Relaxed structures: Pm-3m TaIr3(110) on F-43m ZnS(110)

1 cell of TaIr3(110) on 1 of ZnS(110), with [001] along [1-10]; the film is strained by −2.3% and −2.3% in the plane and +1.4% along its normal. The learned potential PET-MAD placed the film on the substrate, for up to three pairs of terminations. DFT then relaxed up to 6 Å on each side of the interface, with the rest of the substrate held and the rest of the film rigid, and the same atoms of each slab alone.

The interface (15 Ir, 10 S, 5 Ta and 10 Zn atoms), relaxed in r2SCAN+rVV10:
40
Lattice="3.7975 0 0 0 5.3705 0 0 0 44.8" pbc="T T F"
S 3.796 4.121 6.695
Zn 1.896 3.067 7.261
Zn 0.002 5.366 8.636
S 1.9 1.343 8.737
Zn 1.9 2.696 10.643
S 0.001 4.047 10.594
Zn 0 0 12.514
S 1.899 1.343 12.514
Zn 1.899 2.685 14.413
S 0 4.028 14.413
Zn 0 0 16.311
S 1.899 1.343 16.311
Zn 1.899 2.685 18.21
S 0 4.028 18.21
S 1.901 1.307 20.068
Zn 0.003 5.358 20.132
Zn 1.901 2.722 21.856
S 0.004 4.032 22.033
S 1.927 1.576 23.922
Zn 0.018 4.338 24.386
Ir 1.916 0.229 25.734
Ir 1.918 2.915 25.725
Ta 0.018 1.577 27.128
Ir 0.018 4.254 27.139
Ir 1.917 0.226 28.521
Ir 1.917 2.916 28.534
Ir 0.018 1.57 29.899
Ta 0.018 4.255 29.873
Ir 1.917 0.225 31.294
Ir 1.917 2.909 31.299
Ta 0.018 1.567 32.689
Ir 0.018 4.253 32.689
Ir 1.917 0.227 34.083
Ir 1.917 2.907 34.08
Ir 0.017 1.567 35.495
Ta 0.018 4.253 35.487
Ir 1.917 0.237 36.92
Ir 1.917 2.896 36.917
Ta 0.02 1.57 38.14
Ir 0.018 4.249 38.152

The strained slab of Pm-3m TaIr3(110) alone (15 Ir and 5 Ta atoms), relaxed in r2SCAN+rVV10:
20
Lattice="3.7975 0 0 0 5.3705 0 0 0 25.6" pbc="T T F"
Ir 1.918 0.237 6.635
Ir 1.918 2.882 6.635
Ta 0.019 1.56 7.878
Ir 0.019 4.245 7.941
Ir 1.918 0.214 9.345
Ir 1.918 2.906 9.345
Ir 0.019 1.56 10.714
Ta 0.019 4.244 10.694
Ir 1.918 0.217 12.091
Ir 1.918 2.901 12.095
Ta 0.019 1.558 13.486
Ir 0.019 4.244 13.486
Ir 1.918 0.219 14.879
Ir 1.917 2.898 14.877
Ir 0.018 1.558 16.291
Ta 0.019 4.245 16.283
Ir 1.917 0.229 17.716
Ir 1.918 2.887 17.714
Ta 0.02 1.562 18.936
Ir 0.019 4.241 18.949

The interface (15 Ir, 10 S, 5 Ta and 10 Zn atoms), relaxed in r2SCAN+rVV10:
40
Lattice="3.7975 0 0 0 5.3705 0 0 0 44.8" pbc="T T F"
S 3.796 4.121 6.622
Zn 1.896 3.067 7.187
Zn 0.002 5.366 8.562
S 1.9 1.343 8.664
S 0.001 4.047 10.521
Zn 1.9 2.696 10.57
Zn 0 0 12.441
S 1.899 1.343 12.441
Zn 1.899 2.685 14.34
S 0 4.028 14.34
Zn 0 0 16.238
S 1.899 1.343 16.238
Zn 1.899 2.685 18.137
S 0 4.028 18.137
S 1.9 1.313 20.001
Zn 0.001 5.368 20.053
Zn 1.903 2.731 21.794
S 0.004 4.037 21.953
S 1.904 1.608 23.852
Zn 0.006 4.121 24.308
Ir 1.905 3.141 25.715
Ta 1.905 0.416 25.87
Ir 0.006 4.444 27.136
Ir 0.006 1.771 27.161
Ir 1.905 0.423 28.591
Ta 1.905 3.1 28.552
Ir 0.006 1.754 29.966
Ir 0.006 4.447 29.959
Ta 1.905 0.416 31.355
Ir 1.905 3.102 31.355
Ir 0.006 1.76 32.745
Ir 0.006 4.444 32.749
Ir 1.905 0.418 34.131
Ta 1.905 3.103 34.151
Ir 0.008 1.758 35.509
Ir 0.006 4.446 35.508
Ir 1.909 3.104 36.872
Ta 1.905 0.419 36.98
Ir 0.007 1.753 38.189
Ir 0.009 4.456 38.191

The strained slab of Pm-3m TaIr3(110) alone (15 Ir and 5 Ta atoms), relaxed in r2SCAN+rVV10:
20
Lattice="3.7975 0 0 0 5.3705 0 0 0 25.6" pbc="T T F"
Ir 1.905 3.094 6.623
Ta 1.905 0.409 6.686
Ir 0.006 1.748 7.83
Ir 0.006 4.44 7.83
Ir 1.905 0.409 9.289
Ta 1.905 3.094 9.34
Ir 0.006 1.747 10.711
Ir 0.006 4.442 10.711
Ta 1.905 0.408 12.114
Ir 1.905 3.094 12.114
Ir 0.006 1.752 13.504
Ir 0.006 4.436 13.509
Ir 1.905 0.41 14.89
Ta 1.905 3.095 14.91
Ir 0.008 1.75 16.268
Ir 0.006 4.438 16.267
Ir 1.909 3.096 17.631
Ta 1.905 0.411 17.739
Ir 0.007 1.745 18.948
Ir 0.009 4.448 18.95
